Relaxed crystal structures

NaLa2RuO6 (P21/c), relaxed in r2SCAN:
{"group": "P2_1/n", "cell": {"a": 5.603, "b": 5.93, "c": 8.02, "beta": 90.5}, "sites": [["Na", "2a", 0, 0, 0], ["Ru", "2d", 0.5, 0.5, 0], ["La", "4e", 0.484, 0.0642, 0.2524], ["O", "4e", 0.2139, 0.3241, 0.0482], ["O", "4e", 0.6054, 0.4589, 0.2307], ["O", "4e", 0.3299, 0.7778, 0.0607]]}

Na2RuF6 (P42/mnm), relaxed in r2SCAN:
{"group": "P4_2/mnm", "cell": {"a": 4.974, "c": 10.042}, "sites": [["Ru", "2a", 0, 0, 0], ["Na", "4e", 0, 0, 0.3334], ["F", "4f", 0.269, 0.269, 0], ["F", "8j", 0.3152, 0.3152, 0.3557]]}

NaRuSiO5 (C2/c), relaxed in r2SCAN:
{"group": "C2/c", "cell": {"a": 6.582, "b": 8.6, "c": 7.1, "beta": 115.42}, "sites": [["Na", "4e", 0, 0.8334, 0.25], ["Ru", "4b", 0, 0.5, 0], ["Si", "4e", 0, 0.1864, 0.25], ["O", "4e", 0, 0.568, 0.25], ["O", "8f", 0.1898, 0.0695, 0.4118], ["O", "8f", 0.104, 0.2929, 0.1216]]}

NaRuO(PO4) (C2/c), relaxed in r2SCAN:
{"group": "C2/c", "cell": {"a": 6.581, "b": 8.518, "c": 7.037, "beta": 114.7}, "sites": [["Na", "4e", 0, 0.8344, 0.25], ["Ru", "4b", 0, 0.5, 0], ["P", "4e", 0, 0.1829, 0.25], ["O", "4e", 0, 0.5647, 0.25], ["O", "8f", 0.1757, 0.0743, 0.4096], ["O", "8f", 0.1107, 0.2846, 0.1366]]}

NaRuO(AsO4) (C2/c), relaxed in r2SCAN:
{"group": "C2/c", "cell": {"a": 6.722, "b": 8.775, "c": 7.11, "beta": 114.24}, "sites": [["Na", "4e", 0, 0.8304, 0.25], ["Ru", "4b", 0, 0.5, 0], ["As", "4e", 0, 0.1846, 0.25], ["O", "4e", 0, 0.5592, 0.25], ["O", "8f", 0.1826, 0.0663, 0.4233], ["O", "8f", 0.1183, 0.2906, 0.1234]]}

NaRuO2F2 (P-421m), relaxed in r2SCAN:
{"group": "P-42_1m", "cell": {"a": 4.685, "c": 6.678}, "sites": [["Ru", "2c", 0, 0.5, 0.0857], ["Na", "2c", 0, 0.5, 0.6002], ["O", "4e", 0.2913, 0.7913, 0.0988], ["F", "4e", 0.3127, 0.8127, 0.6837]]}

NaRu2O4F2 (P42/mnm), relaxed in r2SCAN:
{"group": "P4_2/mnm", "cell": {"a": 4.626, "c": 9.562}, "sites": [["Na", "2a", 0, 0, 0], ["Ru", "4e", 0, 0, 0.3152], ["F", "4f", 0.3194, 0.3194, 0], ["O", "8j", 0.2916, 0.2916, 0.3201]]}

NaRuO2F2 (I-42m), relaxed in r2SCAN:
{"group": "I-42m", "cell": {"a": 4.747, "c": 13.178}, "sites": [["Na", "4c", 0, 0.5, 0], ["Ru", "4e", 0, 0, 0.2122], ["O", "8i", 0.2123, 0.2123, 0.3012], ["F", "8i", 0.194, 0.194, 0.0975]]}

NaRuO2F2 (P-421c), relaxed in r2SCAN:
{"group": "P-42_1c", "cell": {"a": 4.726, "c": 13.049}, "sites": [["Na", "4d", 0, 0.5, 0.0248], ["Ru", "4c", 0, 0, 0.2118], ["O", "8e", 0.181, 0.2449, 0.6989], ["F", "8e", 0.1622, 0.2232, 0.9036]]}

NaMnRuF6 (P42nm), relaxed in r2SCANh:
{"group": "P4_2nm", "cell": {"a": 4.865, "c": 9.846}, "sites": [["Na", "2a", 0, 0, 0], ["Ru", "2a", 0, 0, 0.3323], ["Mn", "2a", 0, 0, 0.6673], ["F", "4c", 0.3177, 0.3177, 0.9917], ["F", "4c", 0.2884, 0.2884, 0.3264], ["F", "4c", 0.3032, 0.3032, 0.6807]]}

NaRuO3 (Imma), relaxed in r2SCAN:
{"group": "Imma", "cell": {"a": 5.374, "b": 7.478, "c": 5.353}, "sites": [["Na", "4e", 0, 0.25, 0.5138], ["Ru", "4a", 0, 0, 0], ["O", "4e", 0, 0.25, 0.0915], ["O", "8g", 0.25, 0.9525, 0.25]]}
